Relaxed structures from a DFT study of O on N's site in a stack of amorphous HfO2 between TiN(001) electrodes

They can include metastable forms and reference structures, such as a clean host or a free molecule. Learned potentials proposed many of the starting structures, and made any amorphous part.

A periodic cell (Hf53N64O107Ti65), relaxed in r2SCAN:
289
Lattice="10.79 0 0 0 10.79 0 -0.3902 -0.1193 27.2244" pbc="T T T"
Ti 2.412 0.709 0.043
N 4.481 1.151 0.044
Ti 5.699 5.712 0.026
N 7.776 6.143 0.04
N 1.154 6.933 0.032
Ti 3.242 7.335 0.045
N 0.328 0.304 0.062
Ti 6.531 1.671 0.069
N 8.631 1.982 0.054
Ti 10.706 2.302 0.087
Ti 8.16 4.074 0.063
Ti 1.625 4.917 0.051
Ti 9.856 6.553 0.084
Ti 7.326 8.123 0.064
Ti 0.754 9.034 0.099
Ti 4.874 9.874 0.075
Ti 9.08 10.751 0.107
N 2.404 0.731 2.129
Ti 4.487 1.141 2.117
N 6.552 1.573 2.143
Ti 8.625 1.979 2.078
N 10.698 2.384 2.133
Ti 1.99 2.796 2.087
N 4.058 3.223 2.084
Ti 6.137 3.625 2.101
N 8.206 4.051 2.133
Ti 10.289 4.458 2.095
N 1.573 4.869 2.107
Ti 3.633 5.304 2.083
N 5.713 5.71 2.092
Ti 7.778 6.126 2.13
N 9.864 6.542 2.136
Ti 1.162 6.933 2.142
N 3.232 7.365 2.111
Ti 5.308 7.794 2.129
N 7.374 8.207 2.118
Ti 9.45 8.62 2.071
Ti 2.815 9.438 2.054
N 4.886 9.865 2.137
Ti 6.952 10.309 2.08
Ti 0.316 0.332 2.166
N 0.741 9.03 2.154
N 9.039 10.706 2.16
Ti -0.008 2.403 4.219
N 1.987 2.808 4.223
Ti 4.033 3.231 4.216
N 6.13 3.632 4.215
Ti 8.193 4.136 4.221
N 10.28 4.462 4.223
Ti 1.578 4.883 4.207
N 3.637 5.299 4.223
Ti 5.697 5.707 4.22
N 7.793 6.13 4.236
N 1.16 6.958 4.229
Ti 3.225 7.382 4.227
N 5.301 7.783 4.216
Ti 7.383 8.191 4.238
N 9.459 8.615 4.245
Ti 0.75 9.045 4.245
N 2.82 9.443 4.238
Ti 4.89 9.85 4.244
N 6.97 10.28 4.239
N 0.322 0.322 4.268
Ti 2.421 0.717 4.263
N 4.468 1.146 4.251
Ti 6.463 1.539 4.251
O 8.625 1.975 4.253
Ti 9.876 6.566 4.253
Ti 9.05 10.6 4.277
N 6.555 1.556 6.343
N 4.051 3.217 6.333
Ti 6.146 3.616 6.321
N 8.212 4.034 6.323
Ti 10.291 4.451 6.331
N 5.723 5.707 6.305
Ti 1.141 6.952 6.312
N 3.232 7.372 6.317
Ti 5.324 7.802 6.305
N 7.397 8.2 6.347
Ti 0.304 0.334 6.37
N 2.387 0.751 6.37
Ti 4.476 1.168 6.401
Ti 8.614 1.977 6.437
N 10.684 2.389 6.375
Ti 1.954 2.804 6.358
N 1.566 4.879 6.369
Ti 3.657 5.274 6.377
Ti 7.799 6.1 6.36
N 9.875 6.534 6.358
Ti 9.481 8.619 6.402
N 0.737 9.04 6.354
Ti 2.799 9.464 6.42
N 4.893 9.869 6.354
Ti 6.973 10.28 6.38
N 9.035 10.691 6.385
Ti 3.24 7.344 8.29
Ti 2.335 0.785 8.426
Ti 6.552 1.542 8.409
Ti 4.049 3.291 8.4
N 6.127 3.627 8.377
Ti 8.206 3.987 8.394
N 10.29 4.463 8.432
Ti 5.721 5.73 8.36
Ti 9.958 6.509 8.426
N 1.171 6.971 8.416
N 5.314 7.79 8.406
Ti 7.386 8.219 8.4
Ti 0.727 9.007 8.405
Ti 4.942 9.801 8.397
N 8.585 1.955 8.545
Ti -0.112 2.445 8.53
N 1.96 2.828 8.462
Ti 1.522 4.875 8.502
N 3.641 5.334 8.531
N 7.812 6.108 8.481
N 2.835 9.418 8.544
Ti 9.03 10.693 8.47
N 0.323 0.334 8.563
N 4.442 1.173 8.552
N 9.498 8.6 8.567
N 6.962 10.236 8.569
O 5.738 5.749 10.418
O 10.399 2.291 10.518
O 8.197 4.04 10.452
O 7.638 8.133 10.481
O 0.757 9.223 10.525
O 2.441 0.577 10.629
O 6.534 1.29 10.582
O 4.073 3.344 10.594
O 1.677 5.181 10.579
Hf 7.697 5.967 10.623
O 9.839 6.479 10.593
O 4.798 10.046 10.642
Hf 4.445 1.415 10.71
Hf 3.774 5.34 10.722
Hf 2.841 9.254 10.666
O 9.007 10.636 10.697
O 3.426 7.384 11.134
Hf 0.307 0.576 11.21
Hf 8.326 2.208 11.227
Hf 9.722 8.488 11.16
Hf 6.779 9.872 11.262
Hf 0.546 5.576 12.172
O 5.711 8.462 12.535
O 8.335 8.999 12.641
O 7.233 3.027 12.737
O 7.646 6.115 12.682
O 1.284 1.365 12.801
O 4.165 1.635 12.777
O 9.586 1.553 12.806
O 4.221 5.409 12.809
O 10.5 7.402 12.771
O 2.635 9.271 12.828
O -0.108 9.915 12.799
O 6.969 0.25 12.952
O 10.007 4.317 12.972
O 1.884 3.996 13.064
Hf 3.977 7.486 13.27
O 1.873 6.597 13.527
Hf 2.79 0.432 13.747
Hf 3.792 3.595 13.699
Hf 7.191 7.769 13.812
Hf 8.961 10.65 13.804
Hf 7.786 4.468 13.861
Hf 0.389 2.851 13.962
Hf 0.829 8.46 14.128
O 5.471 7.169 14.684
O 4.428 10.283 14.727
Hf 6.099 0.721 14.778
O 2.448 2.19 14.841
O 7.375 9.397 15.017
O 5.006 2.347 15.14
O 6.253 4.697 15.082
O 8.045 1.175 15.165
O 2.938 7.89 15.175
O 1.747 10.145 15.175
O 9.932 9.57 15.311
O 8.954 3.862 15.379
O 0.581 4.62 15.438
O 8.172 6.542 15.365
O -0.09 1.535 15.495
O 3.442 4.521 15.486
Hf 2.042 5.977 15.607
O 0.289 7.157 15.791
Hf 9.745 5.507 16.407
Hf 6.206 6.196 16.387
Hf 3.759 9.403 16.451
Hf 3.541 2.607 16.61
Hf 0.406 10.621 16.65
O 6.203 -0.04 16.737
Hf 9.032 2.284 16.651
Hf 8.018 9.613 16.937
O 3.29 0.659 17.076
O 4.793 7.755 17.122
O 9.333 0.41 17.41
O 7.359 2.409 17.673
O 10.196 3.629 17.705
O 7.68 5.26 17.699
O 2.102 6.366 17.679
O 1.978 9.288 17.713
O 5.018 5.19 17.806
O 7.26 7.867 17.848
O 4.938 2.51 18.043
O 2.37 3.594 17.991
O 10.131 9.095 17.986
O 1.021 1.09 18.125
O 10.057 6.403 18.274
Hf 0.798 7.739 18.528
O 4.49 9.874 18.487
Hf 5.954 0.82 18.676
Hf 6.398 3.848 18.687
O 7.568 10.404 18.854
Hf 3.291 5.226 18.95
Hf 2.677 0.103 19.057
Hf 0.683 2.879 19.122
Hf 5.388 8.093 19.054
Hf 8.316 6.514 19.407
Hf 9.523 10.381 19.594
O 9.742 1.598 19.795
O 3.8 7.044 19.934
O 6.83 2.116 20.078
O 6.384 6.628 20.092
O 0.708 10.039 20.106
O 4.437 1.004 20.196
O 4.697 4.216 20.228
O 7.625 4.541 20.235
O 8.651 8.477 20.192
O 1.958 1.634 20.422
O 2.068 4.362 20.406
O 1.152 7.086 20.394
O 10.344 3.822 20.552
O 5.956 9.338 20.612
O 3.057 9.643 20.762
Hf 8.537 2.805 20.87
O 9.367 6.25 21.198
Hf 3.437 2.845 21.485
Hf 0.446 5.358 21.508
Hf 5.749 5.37 21.679
Hf 1.506 -0.019 21.836
Hf 2.788 7.639 21.768
Hf 7.656 9.065 21.844
Hf 4.718 10.441 21.812
O 9.064 10.62 21.791
O 3.294 0.96 22.558
O 6.655 7.239 22.646
O 4.977 3.502 22.696
O 4.167 6.17 22.662
O 8.418 2.369 22.78
O 1.717 6.237 22.831
O 4.271 8.668 22.783
O 2.22 3.546 22.948
O 1.709 9.114 22.921
O 0.54 1.212 23.047
O 7.092 4.779 23.008
O 6.441 10.38 22.957
O 10.077 4.802 23.117
Hf 8.548 6.199 23.066
O 8.995 8.205 23.104
Hf 9.436 0.99 23.593
Hf 2.956 5.234 24.305
Hf 5.175 7.556 24.303
Hf 5.936 3.595 24.599
Hf 1.726 2.385 24.663
O 5.127 5.555 24.985
O 3.087 7.257 24.987
Hf 2.327 9.276 24.968
O 8.567 10.521 24.959
O 6.114 1.617 25.072
O 10.356 2.301 25.059
O 3.614 3.307 25.094
Hf 9.842 4.312 25.105
O 9.259 6.389 25.053
O 6.943 8.283 25.119
Hf 9.211 8.476 25.117
O 4.549 9.542 25.128
Hf 6.398 10.45 25.068
O 2.129 0.504 25.163
O 7.859 3.897 25.24
O 1.195 4.559 25.151
O 0.342 8.934 25.214
N 1.612 2.639 27.066
N 5.727 3.56 27.066
N 2.435 9.294 27.133
Ti 3.676 3.089 27.206
N 9.904 4.338 27.207
N 3.243 5.184 27.17
N 4.919 7.655 27.199
N 9.041 8.514 27.217
N 6.567 10.209 27.182
